Relaxed structures: amorphous Si91Al9 oxynitride with 28% N

A learned potential made each cell by melting and quenching, and DFT then relaxed it at 0 K.

A cell of the glass, with its volume free (Al3N17O45Si33), relaxed in r2SCAN+rVV10:
98
Lattice="10.8529 0 0 0 10.8529 0 0 0 10.8529" pbc="T T T"
O 2.831 5.759 0.013
Si 8.562 8.217 0.031
O 8.229 9.884 0.046
Si 9.374 2.065 0.101
Si 3.824 2.967 0.14
N 10.216 7.84 0.153
O 0.904 9.906 0.438
Si 5.449 0.351 0.486
O 4.479 1.589 0.512
N 4.607 9.735 0.513
Si 0.974 2.911 0.646
O 4.745 4.171 0.657
O 2.554 2.912 1.212
Si 0.45 8.569 1.276
O 6.962 3.211 1.442
O 7.667 7.979 1.421
Si 2.74 6.307 1.52
O 1.515 7.363 1.641
N 6.599 0.455 1.676
N 9.088 1.765 1.77
O 4.011 7.282 1.791
Si 4.392 8.835 1.927
Si 5.731 4.122 1.967
Si 7.442 1.821 2.152
Al 7.306 9.694 2.182
N 0.521 3.19 2.281
O 6.09 5.604 2.406
O 2.599 5.08 2.585
Al 6.868 7.084 2.774
O 3.575 9.847 2.93
Si 2.093 3.544 2.961
N 5.817 8.798 3.023
N 0.089 8.921 2.951
Si 10.045 2.451 3.051
O 5.079 3.212 3.185
O 8.331 9.864 3.505
O 0.106 6.121 3.583
O 9.377 3.896 3.749
Si 9.514 5.472 3.651
O 8.284 6.43 3.666
O 7.307 2.023 3.759
Si 0.711 7.669 3.947
Al 9.929 10.209 3.866
Si 4.82 9.97 4.007
N 10.211 1.185 4.17
O 5.17 0.659 4.268
Si 5.766 2.166 4.258
N 2.465 2.796 4.343
O 2.304 7.767 4.344
O 4.331 9.343 5.393
O 0.084 7.747 5.458
O 5.813 2.754 5.731
Si 3.125 8.289 5.672
Si 10.337 1.133 5.853
Si 2.25 2.424 5.935
O 3.908 6.977 6.179
N 10.319 10.191 6.153
O 0.702 2.049 6.329
Si 0.401 8.807 6.642
N 2.089 9.196 6.763
O 5.656 5.065 6.85
N 3.104 1.215 7.019
N 9.05 1.24 6.99
O 2.777 3.62 6.989
Si 6.077 3.541 7.102
Si 4.957 6.442 7.285
O 6.261 7.461 7.353
Si 9.311 10.486 7.601
O 7.58 3.431 7.669
Si 2.806 10.532 7.739
O 10.423 8.243 7.915
Si 3.536 2.591 8.012
Si 8.728 2.4 8.162
O 5.125 2.848 8.204
N 7.796 9.876 8.158
O 10.097 3.234 8.406
O 4.183 9.955 8.409
Si 7.14 8.241 8.5
O 3.962 6.174 8.559
O 9.991 5.682 9.026
O 10.267 10.547 8.976
O 1.911 0.015 9.073
O 1.217 6.911 9.129
Si 10.356 7.253 9.277
N 8.376 7.516 9.383
Si 2.743 6.693 9.533
O 3.08 2.834 9.571
Si 10.316 4.275 9.623
O 5.948 8.422 9.607
Si 7.641 10.811 9.627
N 8.397 1.504 9.656
O 6.083 0.299 9.841
Si 4.5 9.114 9.77
Si 0.614 0.062 10.025
O 3.236 8.158 9.979
O 0.873 4.138 10.43
N 0.209 1.579 10.755
O 9.312 3.706 10.796

A cell of the glass, with its volume free (Al4N18O45Si33), relaxed in r2SCAN+rVV10:
100
Lattice="10.8598 0 0 0 10.8598 0 0 0 10.8598" pbc="T T T"
Si 2.487 6.093 0.109
O 4.178 8.792 0.077
N 0.909 5.438 0.275
N 6.546 5.066 0.423
N 4.468 0.619 0.732
O 9.883 1.338 0.959
Si 0.348 2.276 0.96
Si 4.478 9.831 1.3
O 8.671 5.584 1.441
O 2.724 6.873 1.489
Si 9.905 9.167 1.637
N 1.756 1.81 1.717
Si 3.169 0.953 1.789
O 10.698 3.587 1.879
Si 0.633 4.997 1.907
O 8.649 10.175 1.896
Si 7.137 5.38 2.035
O 5.71 9.204 2.129
O 0.513 9.665 2.107
Si 9.014 0.85 2.232
N 3.129 10.173 2.317
O 7.708 1.773 2.508
O 2.149 4.61 2.599
O 6.695 6.811 2.566
O 9.544 7.987 2.714
O 3.749 1.929 3.034
O 7 4.224 3.147
O 0.138 5.964 3.119
Al 2.929 6.216 3.099
Si 1.756 9.642 3.139
Al 2.152 2.944 3.223
Si 5.794 7.973 3.222
O 10.001 0.82 3.502
Si 7.226 2.733 3.721
N 4.381 7.272 3.708
O 1.975 8.183 3.808
Si 9.988 6.966 3.886
O 0.995 2.455 4.383
O 5.861 2.328 4.472
O 8.701 6.128 4.5
O 6.579 8.58 4.526
N 1.512 10.653 4.528
Si 0.294 1.051 4.627
Si 4.303 2.155 4.557
O 3.433 3.529 4.703
O 7.602 0.149 4.9
Si 3.203 7.68 4.865
O 8.269 2.623 4.959
N 2.588 6.115 5.046
O 10.56 7.692 5.293
O 3.909 0.889 5.459
Si 7.178 9.603 5.587
Si 2.774 10.585 5.676
Si 8.506 1.203 5.761
Si 2.895 4.691 5.896
N 3.582 9.036 5.873
N 10.198 0.947 6.024
Si 8.499 5.463 5.967
O 9.691 4.424 6.238
O 8.59 9.072 6.188
O 6.95 5.279 6.42
N 1.713 3.921 6.7
O 4.345 4.815 6.687
Si 9.736 8.092 6.657
N 6.168 9.868 6.947
O 2.126 0.095 7.135
Si 0.178 4.02 7.135
O 8.972 6.644 7.075
Si 4.827 8.842 7.083
Si 5.567 5.635 7.284
O 5.216 7.265 7.252
N 8.209 0.994 7.456
Si 9.934 1.211 7.707
O 10.424 2.737 7.999
Si 7.014 10.839 8.247
N 10.242 8.336 8.334
O 0.149 5.216 8.378
O 3.886 9.352 8.451
Si 2.731 10.804 8.599
Al 9.627 6.267 8.729
O 10.575 0.175 8.782
O 5.76 5.161 8.82
O 7.842 9.637 9.053
O 3.404 1.217 9.219
N 6.031 0.68 9.276
Si 0.135 9.591 9.412
Si 8.799 8.541 9.64
N 1.82 9.765 9.632
O 2.529 7.136 9.669
O 9.147 4.682 9.834
N 8.303 6.985 9.824
Si 3.083 8.616 9.798
Al 0.064 4.286 9.933
Si 4.862 1.391 10.085
O 0.61 2.727 10.319
O 5.019 2.99 10.337
Si 5.241 4.577 10.269
O 3.775 5.152 10.664
Si 8.113 5.582 10.742
N 10.025 9.046 10.757

A cell of the glass, with its volume free (Al3N17O45Si33), relaxed in r2SCAN+rVV10:
98
Lattice="10.7462 0 0 0 10.7462 0 0 0 10.7462" pbc="T T T"
O 1.123 10.503 0.019
N 7.09 4.68 0.18
N 0.572 7.732 0.234
Si 8.106 3.329 0.284
O 5.209 2.235 0.583
Si 7.787 6.163 0.721
O 6.364 9.412 0.727
Si 3.695 1.739 0.782
N 9.452 6.235 0.873
O 3.675 0.191 1.241
N 3.841 6.125 1.633
Si 10.416 7.452 1.623
O 8.474 2.944 1.8
O 6.664 6.703 1.771
O 3.082 2.644 1.968
O 9.384 8.619 2.046
O 7.369 0.598 2.247
Si 6.533 9.968 2.291
Si 5.302 6.156 2.534
O 2.666 8.892 2.558
Si 3.48 10.249 2.706
O 0.647 7.002 2.906
Si 7.981 1.92 2.955
Al 2.772 7.238 3.024
N 5.076 9.952 3.244
O 0.902 2.458 3.259
Si 2.479 2.214 3.417
O 5.647 4.85 3.427
Si 8.758 8.236 3.511
N 7.232 8.912 3.514
O 8.695 6.58 3.594
O 2.778 0.632 3.661
O 4.889 7.313 3.703
O 9.245 1.586 3.922
O 6.852 2.623 3.864
O 9.806 4.124 4.002
Si 5.691 8.687 4.24
Si 10.435 2.652 4.298
O 3.104 3.113 4.61
Si 6.397 3.997 4.589
Si 0.451 7.342 4.619
N 10.029 8.677 4.552
Si 9.093 5.403 4.685
N 2.144 7.242 4.85
O 7.648 4.862 5.207
N 10.281 6.156 5.634
O 0.272 2.454 5.775
O 5.739 8.721 5.873
N 5.449 3.574 5.961
Si 3.735 3.725 5.985
O 3.621 5.345 5.966
Si 9.678 9.089 6.166
Si 2.751 6.643 6.344
N 9.625 0.007 6.609
O 6.932 0.058 6.849
O 0.225 8.288 6.833
O 7.662 2.521 6.919
N 8.304 8.345 6.887
Si 6.851 9.178 7.002
Si 8.231 1.009 7.112
Al 1.159 2.545 7.224
Si 0.04 6.654 7.222
N 2.953 3.017 7.347
O 1.558 6.117 7.335
Si 6.359 3.41 7.391
O 3.588 7.627 7.382
O 6.896 4.853 8.042
Si 10.089 0.072 8.282
O 0.379 3.567 8.323
O 0.84 0.913 8.389
O 8.912 1.146 8.604
N 5.369 2.81 8.682
N 9.952 6.581 8.69
Al 8.678 7.998 8.721
O 6.702 8.914 8.683
Si 3.641 3.034 8.922
Si 3.187 8.005 8.923
O 1.867 8.928 8.906
N 9.932 9.422 9.219
O 5.675 0.312 9.549
Si 6.593 5.48 9.492
O 4.356 8.81 9.713
O 5.14 6.052 9.803
N 3.025 1.715 9.92
Si 5.962 1.831 9.948
Si 0.135 3.639 9.879
O 2.789 6.756 9.864
O 7.552 6.865 9.879
Si 5.765 9.517 9.944
Si 1.443 1.124 9.977
O 3.425 4.237 10.043
Si 0.676 9.106 10.008
O 9.322 3.8 10.128
Si 10.591 6.307 10.235
O 7.484 2.04 10.319
O 0.793 5.008 10.458
O 0.563 2.288 10.67
Si 3.754 5.733 10.654

A cell of the glass, with its volume free (Al3N17O43Si32), relaxed in r2SCAN+rVV10:
95
Lattice="10.6018 0 0 0 10.6018 0 0 0 10.6018" pbc="T T T"
Si 3.665 0.598 0.175
Si 8.985 6.181 0.244
Si 2.771 8.299 0.215
N 2.209 4.353 0.313
O 7.398 5.889 0.308
N 1.007 8.065 0.364
O 4.917 5.199 0.725
O 6.292 8.975 0.815
Si 0.737 4.668 1.104
Si 6.266 5.711 1.463
O 9.437 6.951 1.629
N 3.528 8.552 1.726
Si 0.411 7.335 1.809
N 3.336 0.893 1.865
O 1.171 5.928 2.027
Si 5.223 8.529 1.982
O 0.127 3.578 2.178
O 4.854 2.968 2.43
O 0.912 10.484 2.405
O 6.856 4.61 2.484
N 6.004 7.057 2.503
Al 2.574 9.943 2.574
O 7.325 2.136 2.901
Si 3.552 2.172 2.939
Si 6.244 3.3 3.14
O 2.44 3.342 3.185
O 0.711 8.094 3.18
O 5.332 9.327 3.449
O 9.123 0.43 3.478
Si 0.874 3.295 3.585
Si 0.125 0.359 3.69
Si 8.064 1.427 4.124
O 0.575 1.831 4.162
Si 6.076 7.161 4.197
O 2.878 9.685 4.299
O 3.814 1.914 4.678
O 5.939 3.375 4.747
Si 0.341 8.376 4.711
Si 4.266 9.048 4.732
O 0.431 4.345 4.78
N 4.531 7.347 4.893
O 6.98 0.624 4.994
O 6.869 5.97 4.956
O 9.412 7.907 4.955
O 0.328 9.967 4.972
O 8.677 2.581 5.138
O 6.948 8.46 5.171
Si 4.556 3.178 5.587
O 3.93 4.685 5.732
O 1.217 7.472 5.662
Si 6.639 10.003 5.95
Si 8.356 8.147 6.111
N 4.899 10.051 6.066
Si 4.25 6.263 6.242
Si 0.548 4.115 6.376
Si 3.789 0.743 6.517
O 1.325 2.729 6.574
Si 8.315 3.084 6.619
Si 6.983 5.845 6.618
O 7.324 4.302 6.879
N 8.094 9.629 6.924
N 4.567 2.236 7.035
O 8.259 6.804 6.991
Si 1.601 6.948 7.138
N 2.345 0.396 7.205
O 1.084 5.373 7.187
O 9.728 3.756 7.29
N 5.58 6.315 7.335
N 3.222 7.104 7.253
Si 1.082 1.403 7.517
O 7.692 1.865 7.458
O 10.121 0.902 7.657
O 0.785 7.735 8.259
Si 8.937 10.413 8.259
Al 4.585 7.443 8.488
Si 4.561 2.773 8.709
N 3.694 4.244 8.938
O 5.61 8.822 8.881
O 0.953 2.678 9.035
Si 7.405 1.873 9.11
O 9.968 9.615 9.206
N 7.566 0.186 9.348
O 6.048 2.706 9.333
Al 9.98 3.607 9.252
Si 10.581 8.175 9.573
N 3.405 1.889 9.699
O 8.637 2.683 9.706
Si 2.416 3.247 9.668
O 9.228 7.279 9.685
N 3.525 7.004 9.988
Si 6.23 9.815 9.989
O 2.884 9.846 10.198
Si 3.611 5.335 10.338
O 5.244 0.397 10.476
N 10.11 4.915 10.525

A cell of the glass, with its volume free (Al3N17O45Si33), relaxed in r2SCAN+rVV10:
98
Lattice="10.5874 0 0 0 10.5874 0 0 0 10.5874" pbc="T T T"
O 9.718 0.218 0.004
O 4.626 7.031 0.109
N 2.508 9.868 0.052
N 7.318 6.257 0.344
O 4.767 0.843 0.489
Si 3.242 6.966 0.942
O 8.871 2.394 1.143
O 3.734 3.056 1.533
Si 4.884 1.909 1.618
O 6.371 2.588 1.634
O 5.514 5.095 1.565
N 9.837 6.522 1.723
Si 2.246 9.483 1.724
O 2.976 5.592 1.765
Si 8.137 6.313 1.788
O 7.474 0.249 1.868
O 0.701 8.883 1.894
Si 7.711 1.844 2.139
N 3.363 8.21 2.11
Si 4.111 4.5 2.164
O 6.163 8.621 2.514
Si 10.154 8.027 2.636
O 2.218 0.08 2.826
O 8.803 8.89 2.919
Si 7.339 9.649 2.961
Si 10.499 5.564 3.051
Si 4.73 8.147 3.146
O 4.735 1.399 3.174
O 1.094 4.463 3.247
O 7.637 6.515 3.308
O 9.171 4.616 3.351
N 8.044 2.022 3.807
N 4.288 4.127 3.88
O 4.962 6.696 3.888
N 0.074 7.049 4.003
O 4.335 9.272 4.211
Si 1.665 0.594 4.262
O 0.009 0.695 4.262
Si 4.18 2.428 4.318
Si 8.161 5.347 4.42
O 6.917 10.317 4.399
N 2.417 2.171 4.467
Si 1.322 3.487 4.55
O 6.764 4.6 4.582
Si 5.276 5.298 4.662
Si 9.442 1.752 4.821
Si 6.965 1.269 5.017
O 10.434 3.021 5.083
N 5.335 1.956 5.596
Si 3.514 9.207 5.565
N 2.179 10.267 5.614
O 1.91 4.403 5.737
Si 10.161 7.045 5.656
N 9.053 5.736 5.826
O 3.15 7.652 5.899
O 9.354 8.42 6.044
N 8.357 1.355 6.134
O 5.267 5.539 6.291
O 4.486 9.724 6.692
N 0.805 6.703 6.819
O 6.762 8.924 6.809
Si 1.346 5.109 7.052
Al 2.266 0.622 7.181
Si 8.279 8.654 7.241
Si 5.013 1.804 7.344
Si 2.43 7.202 7.266
O 7.449 4.131 7.361
Si 6.024 4.811 7.542
Al 8.978 4.968 7.555
O 0.846 1.49 7.668
O 0.188 4.084 7.713
Si 5.711 9.787 7.72
N 6.35 0.846 7.812
Si 8.059 0.955 7.784
O 4.847 3.544 7.834
N 2.763 5.614 7.908
O 8.11 7.311 8.137
N 3.695 1.103 8.155
N 8.7 9.991 8.224
O 2.619 8.435 8.29
Si 0.871 2.792 8.606
Si 3.547 4.355 8.764
O 2.354 3.308 8.899
O 6.021 5.717 8.867
O 8.567 1.972 8.971
O 0.379 8.952 9.147
O 9.274 5.508 9.207
O 5.204 9.41 9.176
Si 9.544 9.528 9.628
Si 8.419 6.794 9.67
Si 1.841 8.625 9.723
Al 4.035 0.021 9.775
O 0.193 2.626 10.038
O 4.323 4.604 10.109
Si 9.433 1.795 10.351
O 8.886 8.229 10.361
O 1.961 7.214 10.541
Si 5.597 5.715 10.556

A cell of the glass, with its volume free (Al4N18O45Si33), relaxed in r2SCAN+rVV10:
100
Lattice="10.727 0 0 0 10.727 0 0 0 10.727" pbc="T T T"
N 6.456 1.364 0.012
N 3.596 1.115 0.11
Al 8.474 4.933 0.125
N 1.933 5.015 0.133
Si 2.303 6.653 0.091
Si 3.728 10.057 0.174
O 3.894 6.669 0.312
O 4.969 4.112 0.354
N 5.379 9.447 0.367
O 8.645 2.977 0.589
Si 2.156 1.618 0.778
Si 4.981 5.602 0.969
O 6.227 6.702 0.965
O 1.25 0.436 1.332
Si 7.436 1.893 1.256
Si 1.409 3.969 1.31
O 1.529 7.476 1.252
Si 8.42 9.855 1.432
Si 5.994 8.242 1.507
O 3.181 9.387 1.559
O 8.71 5.323 1.816
O 8.202 0.652 1.934
O 2.364 2.814 1.894
O 9.93 9.59 1.927
O 7.436 8.775 2.059
O 0.483 4.712 2.334
O 6.757 2.721 2.435
Si 2.292 8.344 2.411
Si 0.438 10.429 2.524
O 4.585 5.477 2.561
Si 9.677 4.647 2.876
O 5.2 8.045 2.903
O 9.484 3.041 3.306
O 1.326 9.311 3.268
O 2.904 7.316 3.498
O 0.244 0.882 3.615
Si 4.45 6.758 3.573
Si 6.572 2.529 4.05
O 4.975 2.408 4.25
N 9.883 5.045 4.545
O 7.204 1.074 4.56
O 2.739 1.309 4.733
O 7.076 3.907 4.721
Si 1.156 1.309 4.862
Si 9.893 3.355 4.865
O 10.59 7.705 4.988
N 4.963 6.329 5.12
O 0.825 2.952 5.175
Si 9.527 6.474 5.35
O 7.958 6.635 5.388
Si 4.004 2.046 5.472
Al 6.622 5.435 5.494
O 9.075 10.251 5.787
Si 7.548 0.182 5.898
O 9.265 2.307 5.947
O 0.752 0.403 6.106
Si 0.864 7.608 6.306
O 6.685 9.558 6.288
N 3.557 3.394 6.426
N 2.318 6.811 6.444
O 4.712 0.953 6.451
Si 4.088 6.857 6.48
Si 10.36 10.199 6.797
Al 1.781 3.353 6.906
O 10.456 6.417 6.884
O 4.411 8.414 6.919
O 7.211 1.265 7.107
O 9.399 4.299 7.225
N 6.334 4.985 7.25
N 0.716 8.93 7.354
Si 9.692 2.72 7.487
Si 4.806 4.146 7.564
Si 5.798 9.004 7.564
Si 5.678 1.252 7.749
O 0.526 2.373 7.717
N 4.037 5.714 7.881
Si 2.393 6.049 8.017
N 1.474 4.648 8.149
O 8.433 6.619 8.129
Si 9.651 5.599 8.153
O 9.613 10.665 8.163
Si 6.892 6.118 8.424
O 6.286 7.68 8.416
N 5.148 2.7 8.528
N 5.728 10.432 8.61
O 9.023 2.437 8.922
Si 1.394 8.781 9.014
N 1.849 7.147 9.235
Si 0.853 4.405 9.688
N 10.011 5.085 9.74
O 2.671 9.606 9.662
Si 9.576 10.163 9.697
O 7.142 5.301 9.823
O 0.05 9.096 9.893
Si 6.467 10.443 10.174
Si 9.806 2.277 10.331
Al 4.993 2.474 10.362
N 8.094 9.773 10.426
O 10.013 0.733 10.572
N 0.7 2.883 10.69
